Relaxed structures: monolayer antimonene on Sn(101)

The learned potential PET-MAD placed the sheet on the contact. DFT then relaxed the sheet and the contact's outer planes.

The sheet on a slab of the contact (Sb22Sn64), relaxed in r2SCAN+rVV10:
86
Lattice="-10.1766 -3.5253 0 4.0706 -14.1011 0 0 0 27.5124" pbc="T T F"
Sn -1.175 -14.434 6.916
Sn -4.737 -11.791 6.916
Sn 2.132 -11.35 6.916
Sn -8.299 -9.147 6.916
Sn -1.43 -8.706 6.916
Sn -4.991 -6.062 6.916
Sn -8.553 -3.418 6.916
Sn -1.684 -2.977 6.916
Sn -4.999 -14.68 7.568
Sn 1.87 -14.239 7.568
Sn -1.692 -11.595 7.568
Sn -5.254 -8.951 7.568
Sn 1.616 -8.51 7.568
Sn -8.816 -6.307 7.568
Sn -1.946 -5.866 7.568
Sn -5.508 -3.223 7.568
Sn -2.731 -14.536 9.549
Sn -6.293 -11.892 9.549
Sn 0.576 -11.451 9.549
Sn -2.986 -8.807 9.549
Sn -6.548 -6.163 9.549
Sn 0.322 -5.722 9.549
Sn -10.109 -3.519 9.549
Sn -3.24 -3.078 9.549
Sn -6.555 -14.781 10.328
Sn 0.314 -14.34 10.328
Sn -3.248 -11.696 10.328
Sn -6.81 -9.052 10.328
Sn 0.059 -8.611 10.328
Sn -3.502 -5.967 10.328
Sn -7.064 -3.323 10.328
Sn -0.195 -2.883 10.328
Sn -4.287 -14.636 12.426
Sn 2.582 -14.196 12.426
Sn -0.98 -11.552 12.426
Sn -4.542 -8.908 12.426
Sn 2.327 -8.467 12.426
Sn -8.104 -6.264 12.426
Sn -1.234 -5.823 12.426
Sn -4.796 -3.179 12.426
Sn -1.242 -14.441 13.134
Sn -4.804 -11.797 13.134
Sn 2.065 -11.356 13.134
Sn -8.366 -9.153 13.134
Sn -1.497 -8.712 13.134
Sn -5.059 -6.068 13.134
Sn -8.62 -3.424 13.134
Sn -1.751 -2.984 13.134
Sn 1.132 -14.235 15.125
Sn -2.715 -5.847 15.12
Sn -6.285 -3.325 15.104
Sn 0.671 -2.872 15.123
Sn -5.777 -14.764 15.154
Sn -2.45 -11.616 15.169
Sn -6.08 -8.998 15.156
Sn 0.859 -8.543 15.168
Sn -2.92 -14.567 15.727
Sn -3.219 -8.756 15.719
Sn -6.44 -11.918 15.868
Sn 0.365 -11.447 15.862
Sn 0.098 -5.695 15.879
Sn -3.463 -3.018 15.873
Sn -0.069 -0.053 15.86
Sn -6.667 -6.143 16.024
Sb -4.311 -11.959 18.52
Sb -4.269 -4.932 18.502
Sb -2.198 -15.486 18.64
Sb -8.396 -4.914 18.62
Sb -6.353 -8.484 18.655
Sb -2.131 -8.478 18.689
Sb -2.111 -1.46 18.715
Sb -6.354 -15.568 18.772
Sb -0.101 -11.973 18.88
Sb 1.872 -8.49 18.852
Sb -0.174 -5.01 18.902
Sb -4.251 -14.275 20.214
Sb -4.258 -7.29 20.175
Sb -6.282 -3.812 20.192
Sb -0.128 -14.45 20.311
Sb -2.301 -10.828 20.28
Sb -8.276 -7.217 20.345
Sb -2.337 -3.804 20.337
Sb -6.204 -10.81 20.352
Sb 1.912 -10.81 20.521
Sb -0.178 -7.359 20.497
Sb -0.152 -0.253 20.456

The sheet on a slab of the contact (Sb22Sn80), relaxed in r2SCAN+rVV10:
102
Lattice="-10.1766 -3.5253 0 4.0706 -14.1011 0 0 0 30.2764" pbc="T T F"
Sn -6.488 -14.774 7.104
Sn 0.381 -14.334 7.104
Sn -3.181 -11.69 7.104
Sn -6.743 -9.046 7.104
Sn 0.127 -8.605 7.104
Sn -3.435 -5.961 7.104
Sn -6.997 -3.317 7.104
Sn -0.128 -2.877 7.104
Sn -3.443 -14.579 7.643
Sn 3.426 -14.138 7.643
Sn -7.005 -11.935 7.643
Sn -0.136 -11.494 7.643
Sn -3.698 -8.85 7.643
Sn -7.259 -6.206 7.643
Sn -0.39 -5.766 7.643
Sn -3.952 -3.122 7.643
Sn -1.175 -14.434 9.662
Sn -4.737 -11.791 9.662
Sn 2.132 -11.35 9.662
Sn -8.299 -9.147 9.662
Sn -1.43 -8.706 9.662
Sn -4.991 -6.062 9.662
Sn -8.553 -3.418 9.662
Sn -1.684 -2.977 9.662
Sn -4.999 -14.68 10.36
Sn 1.87 -14.239 10.36
Sn -1.692 -11.595 10.36
Sn -5.254 -8.951 10.36
Sn 1.616 -8.51 10.36
Sn -8.816 -6.307 10.36
Sn -1.946 -5.866 10.36
Sn -5.508 -3.223 10.36
Sn -2.731 -14.536 12.437
Sn -6.293 -11.892 12.437
Sn 0.576 -11.451 12.437
Sn -2.986 -8.807 12.437
Sn -6.548 -6.163 12.437
Sn 0.322 -5.722 12.437
Sn -10.109 -3.519 12.437
Sn -3.24 -3.078 12.437
Sn -6.555 -14.781 13.124
Sn 0.314 -14.34 13.124
Sn -3.248 -11.696 13.124
Sn -6.81 -9.052 13.124
Sn 0.059 -8.611 13.124
Sn -3.502 -5.967 13.124
Sn -7.064 -3.323 13.124
Sn -0.195 -2.883 13.124
Sn -4.287 -14.636 15.178
Sn 2.582 -14.196 15.178
Sn -0.98 -11.552 15.178
Sn -4.542 -8.908 15.178
Sn 2.327 -8.467 15.178
Sn -8.104 -6.264 15.178
Sn -1.234 -5.823 15.178
Sn -4.796 -3.179 15.178
Sn -1.242 -14.441 15.919
Sn -4.804 -11.797 15.919
Sn 2.065 -11.356 15.919
Sn -8.366 -9.153 15.919
Sn -1.497 -8.712 15.919
Sn -5.059 -6.068 15.919
Sn -8.62 -3.424 15.919
Sn -1.751 -2.984 15.919
Sn -6.058 -9.089 17.832
Sn -2.712 -5.881 17.841
Sn -5.891 -14.742 17.91
Sn 1.075 -14.277 17.906
Sn -2.527 -11.579 17.88
Sn 0.928 -8.593 17.854
Sn -6.343 -3.279 17.934
Sn 0.494 -2.892 17.895
Sn -2.992 -14.507 18.406
Sn -6.795 -6.243 18.374
Sn 0.323 -11.431 18.532
Sn -3.492 -3.098 18.499
Sn -3.22 -8.739 18.594
Sn 0.166 -5.805 18.583
Sn -0.096 -0.044 18.565
Sn -6.382 -11.886 18.769
Sb -3.909 -10.72 21.171
Sb -8.029 -3.609 21.165
Sb -5.953 -14.252 21.338
Sb -1.767 -14.219 21.347
Sb -8.031 -10.679 21.295
Sb -5.861 -7.162 21.267
Sb -1.74 -7.219 21.35
Sb 0.125 -3.715 21.434
Sb 2.234 -14.23 21.479
Sb -3.824 -3.64 21.527
Sb 0.191 -10.759 21.567
Sb -7.922 -5.943 22.836
Sb -3.874 -13.051 22.88
Sb -5.914 -9.559 22.853
Sb -6.02 -2.481 22.924
Sb -5.847 -16.585 23.027
Sb -1.973 -9.554 22.991
Sb 2.281 -9.462 23.01
Sb -3.813 -6.108 22.964
Sb 0.197 -6.021 23.129
Sb -1.805 -2.451 23.143
Sb 0.194 -13.11 23.154
